Relaxed structures: P21/c XeF4(100) on F-43m BN(110)

2 cells of XeF4(100) on 8 of BN(110), with [01-1] along [3-3-2]; the film is strained by +0.5% and −3.9% in the plane and +0.3% along its normal. The learned potential PET-MAD placed the film on the substrate, for up to three pairs of terminations. DFT then relaxed up to 6 Å on each side of the interface, with the rest of the substrate held and the rest of the film rigid, and the same atoms of each slab alone.

The strained slab of P21/c XeF4(100) alone (80 F and 20 Xe atoms), relaxed in r2SCAN+rVV10:
100
Lattice="-7.6592 -3.6106 0 5.1061 -7.2211 0 0 0 33.6" pbc="T T F"
F -3.729 -9.128 6.908
F -0.41 -8.724 6.865
F -2.443 -3.717 6.9
F 0.904 -3.464 6.909
F -1.968 -10.524 8.441
F 1.872 -8.612 8.397
F -4.513 -6.824 8.419
F -0.7 -5.114 8.484
Xe -0.011 -8.11 8.661
Xe 3.823 -6.339 8.663
Xe -2.571 -4.533 8.656
Xe 1.259 -2.729 8.671
F 1.948 -5.755 8.797
F -4.448 -3.945 8.753
F -1.908 -7.631 8.874
F -0.636 -2.23 8.862
F 3.708 -7.199 10.428
F -6.023 -5.573 10.444
F -2.695 -5.386 10.425
F 0.384 -7.425 10.463
F -1.206 -9.825 11.034
F -4.189 -7.905 11.015
F 0.075 -4.409 11.033
F -2.902 -2.498 11.017
F -1.909 -7.521 12.544
F 1.873 -5.921 12.525
F -4.51 -4.116 12.525
F -0.633 -2.105 12.544
Xe -3.831 -7.121 12.777
Xe 0.006 -5.32 12.77
Xe -6.376 -3.515 12.77
Xe -2.554 -1.706 12.777
F 0.633 -8.522 13.016
F 4.529 -6.523 13.038
F -1.854 -4.718 13.038
F 1.91 -3.106 13.016
F 2.888 -8.095 14.534
F -3.494 -6.29 14.534
F -0.033 -6.251 14.511
F -6.415 -4.446 14.511
F -1.657 -8.658 15.06
F 2.548 -5.082 15.075
F -3.834 -3.277 15.075
F -0.381 -3.242 15.06
F 0.581 -8.225 16.581
F 4.363 -6.626 16.562
F -2.019 -4.82 16.562
F 1.858 -2.809 16.581
Xe -1.34 -7.826 16.814
Xe 2.497 -6.024 16.807
Xe -3.886 -4.219 16.807
Xe -0.064 -2.41 16.814
F -3.259 -7.421 17.053
F 0.636 -5.422 17.075
F -5.746 -3.617 17.075
F -1.982 -2.005 17.053
F 2.458 -6.955 18.548
F -3.925 -5.15 18.548
F -1.004 -6.994 18.57
F 0.273 -1.578 18.57
F -2.62 -9.397 19.112
F -1.344 -3.982 19.112
F 2.11 -3.946 19.097
F -4.273 -2.141 19.097
F -3.311 -7.124 20.618
F 0.471 -5.525 20.599
F -5.911 -3.719 20.599
F -2.034 -1.708 20.618
Xe -2.672 -10.339 20.844
Xe -1.395 -4.923 20.844
Xe 1.15 -8.53 20.851
Xe -5.232 -6.725 20.851
F -0.769 -8.125 21.09
F 3.127 -6.127 21.112
F -3.256 -4.321 21.112
F 0.508 -2.709 21.09
F 1.467 -7.742 22.639
F -4.916 -5.937 22.639
F -1.468 -5.825 22.604
F -0.192 -0.409 22.604
F -3.01 -8.184 23.1
F -1.734 -2.768 23.1
F 1.357 -4.933 23.17
F -5.026 -3.127 23.17
F -0.647 -8.067 24.633
F 0.63 -2.651 24.633
F 3.179 -6.332 24.816
F -3.204 -4.526 24.816
Xe -2.546 -7.59 24.926
Xe -1.269 -2.174 24.926
Xe 1.29 -5.746 24.968
Xe -5.093 -3.941 24.968
F -0.596 -5.175 25.203
F -6.979 -3.37 25.203
F -4.436 -7.1 25.291
F -3.16 -1.684 25.291
F -2.098 -7.084 26.765
F 1.218 -6.508 26.771
F -5.164 -4.702 26.771
F -0.821 -1.669 26.765
